Relaxed structures: amorphous Hf69Al21Y10 oxide

A learned potential made each cell by melting and quenching, and DFT then relaxed it at 0 K.

A cell of the glass, with its volume free (Al7Hf24O63Y3), relaxed in r2SCAN+rVV10:
97
Lattice="10.4427 0 0 0 10.4427 0 0 0 10.4427" pbc="T T T"
Hf 1.05 1.788 0.636
Al 7.135 10.103 0.637
O 7.426 6.36 0.691
Hf 3.999 3.404 0.839
Y 0.91 5.372 0.761
O 4.449 7.314 0.89
O 5.373 0.037 1.063
O 5.244 5.016 1.194
Hf 8.948 7.716 1.165
O 7.498 3.645 1.354
O 3.034 9.711 1.54
O 0.307 3.297 1.717
O 2.763 1.949 1.834
O 0.567 0.244 1.863
O 7.343 8.837 1.943
O 8.011 0.957 2.029
Al 6.868 5.269 2.01
O 1.991 7.113 2.004
O 2.782 4.634 2.09
O 5.189 2.447 2.207
O 9.528 6.014 2.266
Hf 3.851 6.268 2.629
Hf 4.252 0.633 2.73
O 9.878 8.684 2.699
Hf 1.548 8.934 2.73
Hf 7.06 2.45 3.048
O 6.072 6.649 3.108
Hf 9.533 0.283 3.342
Hf 1.561 3.294 3.352
O 7.391 4.53 3.601
Hf 6.793 8.461 3.748
O 5.002 9.248 3.66
O 2.773 10.13 3.927
O 0.493 1.63 4.132
O 4.704 4.911 4.12
Hf 9.33 5.62 4.212
O 5.855 1.302 4.307
O 3.048 7.318 4.317
O 10.27 3.932 4.357
O 2.972 2.19 4.48
O 8.366 1.887 4.576
O 2.169 4.752 4.56
O 0.509 9.739 4.736
O 8.118 9.783 4.658
O 7.983 7.14 4.843
Al 1.809 0.732 5.104
O 0.329 6.741 5.052
Hf 6.35 5.615 5.158
Hf 3.935 8.852 5.369
Hf 3.761 3.76 5.541
Al 2.013 6.337 5.495
Hf 9.911 2.582 5.901
O 5.404 7.307 5.936
Y 9.601 8.491 5.924
Hf 7.001 0.79 5.972
O 8.202 4.899 5.99
O 5.623 9.724 6.26
O 2.958 10.338 6.274
O 5.586 4.286 6.413
O 1.138 1.65 6.609
O 2.852 5.225 6.728
O 2.373 7.608 6.906
O 8.729 1.42 7.102
O 10.286 4.01 7.25
O 6.052 1.811 7.413
O 3.692 2.883 7.373
O 7.915 9.449 7.407
O 9.78 6.98 7.631
Hf 6.221 8.352 7.716
Hf 8.712 5.267 7.917
O 0.274 9.61 7.917
Al 3.408 6.288 8.043
Hf 2.283 0.05 8.105
Al 5.366 3.566 8.058
Y 1.804 3.557 8.197
O 7.066 6.609 8.24
O 4.468 7.602 8.646
Hf 9.069 0.125 8.725
O 7.184 3.944 8.69
Hf 0.914 7.662 8.688
O 4.292 0.013 8.815
O 4.604 5.104 8.86
Al 5.586 1.173 8.991
O 1.961 5.99 9.095
O 1.828 1.49 9.261
O 2.271 8.992 9.473
O 7.221 0.966 9.708
O 5.017 2.659 9.704
O 9.54 4.56 9.736
O 6.239 8.745 9.807
O 9.753 1.684 9.898
Hf 5.735 6.409 9.989
Hf 8.266 3.065 10.116
O 2.153 3.624 10.333
O 0.012 7.291 10.401
Hf 4.153 9.098 10.421
O 8.752 9.421 10.358

A cell of the glass, with its volume free (Al8Hf24O66Y4), relaxed in r2SCAN+rVV10:
102
Lattice="10.8113 0 0 0 10.8113 0 0 0 10.8113" pbc="T T T"
Hf 6.017 8.161 0.035
Al 5.167 2.978 0.126
O 1.679 3.875 0.174
O 2.864 6.738 0.175
Hf 0.443 1.881 0.275
Hf 9.124 10.291 0.381
O 7.021 6.335 0.484
Al 10.776 4.556 0.597
O 0.248 6.295 0.73
Hf 1.369 8.099 0.658
O 9.007 1.84 0.836
O 4.186 4.275 0.897
Hf 9.083 6.845 0.854
O 5.281 9.771 0.912
O 4.841 1.573 1.086
O 9.001 4.785 1.117
O 10.808 0.213 1.334
Al 2.698 3.34 1.52
O 2.151 1.683 1.74
O 9.941 8.563 1.659
O 2.306 9.604 1.712
O 5.207 7.274 1.775
O 0.032 3.33 1.95
Hf 3.621 6.092 1.979
O 7.891 10.267 2.034
Hf 6.028 0.338 2.242
Hf 8.474 3.177 2.375
O 2.026 7.151 2.622
O 6.983 1.966 2.692
O 2.521 4.475 2.848
Hf 1.363 0.072 2.862
O 8.578 6.935 2.996
Hf 6.491 6.53 3.272
O 7.31 4.606 3.437
Hf 8.831 9 3.354
Al 0.246 3.601 3.679
O 4.703 5.582 3.69
O 10.518 10.027 3.706
O 6.699 8.536 3.759
O 10.685 5.303 3.963
Al 1.3 6.364 3.98
O 9.539 2.755 4.062
O 5.277 10.787 4.066
O 4.591 2.49 4.588
O 1.598 2.989 4.569
Hf 3.501 4.06 4.724
O 1.89 0.286 4.776
O 0.507 7.429 5.115
Al 5.972 9.414 5.089
Al 6.993 4.395 5.226
Hf 9.3 6.412 5.176
Al 5.824 1.356 5.255
O 2.364 5.744 5.255
O 6.974 6.31 5.311
O 8.974 8.397 5.288
O 7.105 2.621 5.441
Y 0.225 9.612 5.803
O 10.374 0.961 5.934
O 6.854 10.686 5.92
O 8.71 4.562 5.984
Hf 9.022 2.389 6.14
Hf 1.421 1.753 6.204
O 5.336 4.607 6.153
O 5.101 8.371 6.249
O 2.942 3.269 6.775
Hf 1.549 6.617 6.9
O 5.314 1.413 7.044
O 10.76 3.204 7.038
Hf 5.597 6.523 7.105
O 10.084 6.551 7.147
O 1.81 0.215 7.414
O 1.62 8.505 7.357
Hf 4.705 3.155 7.592
O 3.473 6.52 7.616
O 10.019 9.501 7.746
O 8.157 1.46 7.774
O 7.379 6.492 7.999
Y 3.697 8.865 8.048
Hf 6.671 0.031 8.06
O 7.333 9.029 8.058
Hf 10.074 4.721 8.177
O 8.232 3.871 8.494
O 1.18 5.384 8.492
Hf 8.924 8.011 8.502
O 5.369 4.93 8.694
Hf 0.77 10.205 8.92
O 4.866 10.434 8.987
O 5.175 7.571 9.205
O 4.155 2.803 9.488
Y 3.093 5.127 9.548
Hf 7.196 5.201 9.604
O 9.192 6.151 9.638
O 10.082 0.7 9.694
Hf 8.447 2.168 9.695
O 1.751 0.965 9.937
O 2.334 9.161 9.891
O 7.476 0.368 10.026
O 10.268 3.471 9.96
O 10.576 8.759 10.128
O 6.829 3.32 10.554
O 8.066 8.491 10.558
Y 3.572 0.112 10.77

A cell of the glass, with its volume free (Al7Hf24O63Y3), relaxed in r2SCAN+rVV10:
97
Lattice="10.7043 0 0 0 10.7043 0 0 0 10.7043" pbc="T T T"
O 7.249 4.237 0.005
O 0.063 2.831 0.171
Hf 2.096 2.703 0.438
O 4.012 2.073 0.593
O 9.566 5.105 0.682
Hf 5.245 0.461 0.895
O 2.072 4.845 0.872
O 0.435 7.433 0.915
Hf 3.238 8.523 1.049
O 6.939 7.141 1.224
O 7.203 10.29 1.234
O 9.923 0.655 1.553
Hf 7.709 5.377 1.566
Al 8.018 1.088 1.695
O 1.978 9.727 1.798
O 4.997 9.127 1.91
Hf 0.019 9.3 1.931
O 6.4 1.902 1.956
Al 3.34 5.37 2.042
Hf 0.153 5.724 2.125
O 4.755 4.432 2.179
O 3.344 7.086 2.411
O 1.68 1.968 2.463
Hf 7.143 8.625 2.46
O 4.168 0.642 2.76
O 9.129 6.225 2.994
O 7.346 4.209 3.077
O 9.005 9.036 3.072
Hf 10.452 1.808 3.229
O 10.697 3.859 3.177
O 2.059 5.297 3.311
Hf 5.697 3.245 3.431
O 8.424 1.275 3.486
O 0.639 7.829 3.46
Al 4.554 9.851 3.484
Al 2.884 1.398 3.588
O 0.365 10.59 3.746
O 6.22 9.825 3.97
O 3.49 2.948 4.204
O 6.844 7.299 4.18
Hf 2.321 7.104 4.406
Al 8.356 6.459 4.584
O 3.712 8.851 4.622
Hf 1.581 3.924 4.746
O 4.11 6.383 5.046
Hf 7.333 0.447 5.074
Hf 10.499 9.152 5.05
O 2.981 0.639 5.204
O 5.674 1.56 5.192
O 0.328 2.339 5.241
O 5.9 4.146 5.318
O 1.123 5.653 5.567
Hf 5.501 8.005 5.649
O 8.579 5.111 5.673
O 9.187 7.662 5.67
O 1.457 8.242 5.887
O 9.045 10.388 5.91
O 8.228 2.121 6.126
Hf 4.067 2.093 6.341
O 2.85 3.716 6.417
O 6.756 9.516 6.368
Hf 4.455 5.125 6.541
O 0.683 10.544 6.518
Hf 2.646 9.773 6.554
Hf 10.078 1.324 6.73
Hf 7.439 3.856 6.78
O 5.961 6.524 6.988
Y 10.214 6.117 7.065
O 4.279 8.715 7.165
O 5.245 3.443 7.595
O 3.457 0.746 7.749
Hf 8.234 9.038 7.718
O 3.404 6.156 7.833
O 8.865 4.807 8.177
O 9.946 8.067 8.174
O 10.236 2.183 8.498
O 8.688 0.124 8.582
O 7.498 2.814 8.581
O 1.918 9.409 8.559
Y 5.031 7.501 8.916
O 0.767 6.072 8.951
O 6.986 8.386 8.969
Al 2.889 0.016 9.27
Al 7.478 1.227 9.263
O 2.868 3.475 9.433
Hf 2.629 5.435 9.512
Hf 0.709 8.041 9.57
O 5.87 1.076 9.782
Hf 9.053 3.727 9.847
Y 5.283 3.421 9.923
O 1.685 0.941 10.145
O 4.613 5.578 10.103
O 2.728 7.482 10.147
Hf 10.337 0.887 10.162
O 4.017 9.915 10.364
O 10.465 9.593 10.548
O 8.425 1.745 10.69

A cell of the glass, with its volume free (Al8Hf24O66Y4), relaxed in r2SCAN+rVV10:
102
Lattice="10.6926 0 0 0 10.6926 0 0 0 10.6926" pbc="T T T"
O 1.818 0.991 0.032
O 3.353 9.483 0.101
O 7.862 8.853 0.39
O 6.103 4.772 0.542
O 9.619 6.877 0.472
Hf 6.405 2.71 0.587
Hf 8.07 5.518 0.696
Hf 3.346 7.404 0.747
O 4.941 1.223 0.765
O 0.498 4.73 0.882
O 5.394 7.685 0.886
O 9.988 10.647 0.903
Al 3.196 1.275 1.177
O 2.979 3.029 1.306
Y 6.278 10.235 1.286
O 1.005 8.632 1.532
O 2.924 5.568 1.57
Hf 9.505 8.678 1.703
O 10.341 2.389 1.867
O 7.598 1.893 2.261
Al 10.447 4.119 2.321
O 8.709 4.515 2.348
O 7.363 6.568 2.344
O 5.526 3.309 2.404
O 2.656 0.377 2.568
O 3.407 8.084 2.637
O 8.099 10.005 2.742
Hf 3.761 4.22 2.862
Hf 5.596 7.301 2.936
Hf 9.48 0.923 3.037
O 9.505 7.583 3.344
O 5.72 9.202 3.302
Hf 1.978 9.367 3.296
O 10.532 9.907 3.517
O 4.428 5.928 3.721
O 10.545 4.965 3.844
Hf 6.589 2.615 3.964
Hf 8.591 5.806 3.952
O 5.408 1.003 4.078
O 2.272 3.91 4.113
O 10.614 1.812 4.533
Hf 6.983 10.066 4.568
O 8.092 1.107 4.728
O 5.006 3.751 4.845
O 1.15 8.144 4.83
O 6.619 6.664 4.924
Al 9.954 8.524 4.884
O 7.765 4.056 4.981
O 2.802 10.13 5.127
Al 4.217 0.483 5.278
Y 1.114 5.952 5.311
Hf 1.537 2.576 5.387
O 8.192 8.838 5.414
O 9.627 6.662 5.614
Hf 5.064 5.5 5.672
O 3.464 1.925 6.059
O 3.211 6.266 6.057
O 5.594 10.318 6.152
O 10.374 9.622 6.348
Y 9.558 0.995 6.532
O 0.9 4.02 6.594
Al 7.582 3.685 6.733
Hf 1.623 9.261 6.651
O 6.341 2.363 6.788
O 1.059 1.203 6.855
Y 8 7.042 6.994
O 6.708 5.158 7.266
Al 6.265 0.673 7.413
O 9.121 3.164 7.357
O 1.112 7.388 7.437
O 3.424 8.536 7.398
O 4.285 4.825 7.63
Hf 4.399 2.794 7.747
O 7.884 0.308 7.763
Al 10.476 4.22 8.022
Hf 2.972 6.607 8.087
O 4.698 0.783 8.275
O 9.551 5.741 8.276
O 7.778 8.481 8.497
O 2.017 10.217 8.589
Hf 1.399 1.533 8.778
O 1.351 5.314 8.9
O 4.99 7.463 8.932
Hf 4.15 9.601 8.938
O 2.845 2.909 9.019
O 10.152 0.753 9.094
O 5.671 3.203 9.317
Hf 5.604 5.274 9.314
O 0.22 3.113 9.439
Hf 0.032 6.892 9.402
O 10.316 8.891 9.549
Hf 8.546 10.066 9.457
O 7.239 6.379 9.707
O 5.983 9.742 9.771
O 1.938 7.639 9.924
Al 6.573 8.034 9.869
O 3.672 5.662 9.965
O 7.732 1.041 10.508
Hf 1.207 9.731 10.541
O 8.32 3.595 10.622
Hf 2.159 4.341 10.625
Hf 9.573 2.036 10.689

A cell of the glass, with its volume free (Al7Hf25O65Y3), relaxed in r2SCAN+rVV10:
100
Lattice="10.6636 0 0 0 10.6636 0 0 0 10.6636" pbc="T T T"
Hf 7.578 4.175 0.181
O 8.06 6.091 0.206
Hf 8.249 10.463 0.241
O 2.082 1.487 0.402
O 0.325 6.602 0.408
Hf 5.418 1.288 0.461
Hf 0.243 2.18 0.552
O 3.459 4.031 1.018
Al 4.876 5.03 0.981
Hf 3.897 8.411 0.992
O 9.142 3.466 1.129
Hf 1.874 5.601 1.304
O 4.326 10.32 1.326
O 7.185 1.114 1.43
O 6.038 7.925 1.522
O 6.198 4.04 1.648
O 3.971 6.416 1.645
Y 9.243 7.279 1.609
O 1.095 3.722 1.827
O 8.525 9.538 2.116
O 4.638 1.916 2.339
O 1.931 7.469 2.372
O 10.376 1.824 2.562
Hf 2.883 2.955 2.668
Al 10.105 3.769 2.756
O 10.241 5.622 2.802
O 2.309 0.991 3.08
O 7.741 6.454 3.051
Y 6.867 2.372 3.22
O 4.101 8.634 3.178
Al 6.324 7.447 3.261
Hf 4.093 0.004 3.392
O 2.686 5.092 3.374
Al 3.521 6.845 3.405
O 0.154 9.847 3.513
Al 0.662 0.826 3.629
O 8.538 3.713 3.846
O 5.126 6.32 3.988
Hf 8.713 9.767 4.022
O 9.544 7.849 4.105
Hf 0.882 8.01 4.065
O 5.778 0.507 4.317
O 8.447 1.06 4.497
O 0.187 3.783 4.471
Hf 8.978 5.761 4.533
O 6.959 8.653 4.521
O 2.728 2.986 4.735
O 5.51 3.048 4.842
O 2.631 7.224 4.897
O 0.417 1.265 5.335
Hf 1.806 4.9 5.267
O 7.096 5.397 5.437
O 0.296 6.367 5.442
O 3.259 10.592 5.372
Hf 9.453 2.59 5.458
Hf 5.182 4.87 5.468
O 1.023 8.95 5.884
Hf 5.613 1.367 6.156
Hf 2.249 1.765 6.328
O 9.216 4.493 6.405
O 3.43 5.194 6.406
O 8.5 7.077 6.358
Hf 3.068 8.717 6.409
O 4.927 7.818 6.575
Hf 6.84 8.513 6.566
O 8.977 9.586 6.617
O 7.202 2.327 6.802
O 1.312 3.605 6.897
Hf 10.302 7.827 6.881
O 4.038 2.013 7.079
O 6.027 10.231 7.324
Hf 7.608 5.447 7.395
O 9.646 2.198 7.541
O 5.727 4.881 7.461
O 2.288 7.379 7.751
O 1.289 0.868 8.021
Hf 9.958 0.171 8.056
Hf 10.491 4.175 8.121
O 3.412 9.776 8.077
O 6.927 7.267 8.245
O 10.503 6.248 8.264
Al 7.787 2.303 8.449
Y 4.198 6.239 8.375
O 0.117 8.984 8.541
O 8.361 4.069 8.826
O 8.23 0.64 8.918
Al 5.052 9.966 8.865
Hf 1.198 7.449 9.498
Hf 2.338 0.161 9.598
O 4.25 0.795 9.56
O 4.79 8.26 9.741
O 0.444 3.554 9.818
O 6.607 2.551 9.852
O 2.658 6.157 10.1
O 5.643 5.623 10.181
O 6.331 10.207 10.197
O 10.217 0.47 10.316
Hf 6.736 7.535 10.297
O 8.482 8.555 10.409
O 2.202 9.003 10.532

A cell of the glass, with its volume free (Al8Hf24O66Y4), relaxed in r2SCAN+rVV10:
102
Lattice="10.8166 0 0 0 10.8166 0 0 0 10.8166" pbc="T T T"
Hf 0.796 6.668 0.103
Y 4.744 6.238 0.349
Hf 0.148 3.486 0.448
O 0.321 1.352 0.509
O 3.498 4.212 0.516
O 2.578 7.462 0.563
Hf 6.122 9.904 0.562
Hf 10.257 10.304 0.569
Hf 7.749 2.379 0.735
O 2.985 1.002 0.772
O 6.054 1.057 0.838
O 10.345 8.069 0.866
O 7.61 8.536 0.937
Hf 3.057 9.42 1.013
Hf 4.477 2.459 1.059
O 9.212 3.682 1.121
O 5.011 8.283 1.392
O 0.84 5.231 1.497
O 6.224 3.392 1.716
O 6.443 6.005 1.875
O 1.097 9.798 1.95
O 9.244 10.137 2.326
O 8.403 1.8 2.634
O 0.679 2.994 2.622
O 3.678 10.248 2.644
Hf 6.759 7.805 2.666
O 6.585 9.861 2.782
O 3.645 2.588 2.869
Al 6.8 4.581 2.858
Hf 10.393 8.578 2.896
Y 2.119 0.997 3.099
Al 7.779 0.279 3.264
O 8.712 7.409 3.298
Hf 1.38 4.74 3.395
O 8.363 4.372 3.665
O 0.564 6.813 3.754
Hf 9.772 2.595 3.992
O 5.671 4.759 4.172
O 6.226 0.997 4.274
O 0.317 1.158 4.307
O 5.688 7.706 4.364
Y 4.704 9.839 4.487
Hf 9.334 5.936 4.6
O 10.777 9.452 4.616
O 10.723 4.405 4.652
O 2.852 4.591 4.74
O 8.69 0.435 4.798
Y 4.717 2.818 4.8
O 2.928 8.64 4.961
O 3.442 0.92 5.103
Al 5.797 6.154 5.229
Hf 1.204 8.044 5.461
O 7.562 6.316 5.561
Hf 10.512 0.223 6.017
O 9.916 7.298 5.968
Hf 7.132 0.859 6.067
O 9.67 2.356 6.096
O 6.459 2.725 6.235
Al 2.989 5.281 6.345
O 4.675 5.779 6.537
O 5.713 10.294 6.491
O 1.329 1.464 6.704
O 1.794 6.561 6.694
Hf 8.149 7.91 6.747
Al 3.051 1.171 6.819
O 8.517 9.939 6.941
O 0.869 9.457 6.951
O 4.03 2.652 7.26
O 6.179 7.795 7.4
O 1.995 4.303 7.515
O 10.21 4.841 7.582
Hf 0.141 2.797 7.702
O 6.852 4.862 7.89
O 3.325 10.581 7.888
O 10.139 0.885 8.104
Al 0.889 5.731 8.059
O 6.995 1.216 8.187
Hf 5.994 2.992 8.21
Al 5.679 6.229 8.185
O 8.618 6.934 8.313
Hf 5.116 9.44 8.256
O 3.732 8.027 8.433
Hf 2.015 8.997 8.489
Hf 8.506 0.04 8.842
Hf 8.649 4.808 8.96
O 0.869 7.316 8.971
O 4.381 5.351 9.06
O 1.688 2.308 9.287
Hf 3.111 3.826 9.293
O 6.856 9.571 9.441
O 9.949 3.217 9.455
O 9.535 9.315 9.697
O 4.648 2.558 9.752
O 7.367 3.36 9.8
O 1.234 4.933 9.803
O 6.492 6.714 9.862
Hf 8.409 7.638 10.213
O 1.506 10.047 10.166
O 4.399 9.864 10.3
Al 1.77 0.978 10.364
O 9.473 5.926 10.451
O 8.588 0.642 10.798
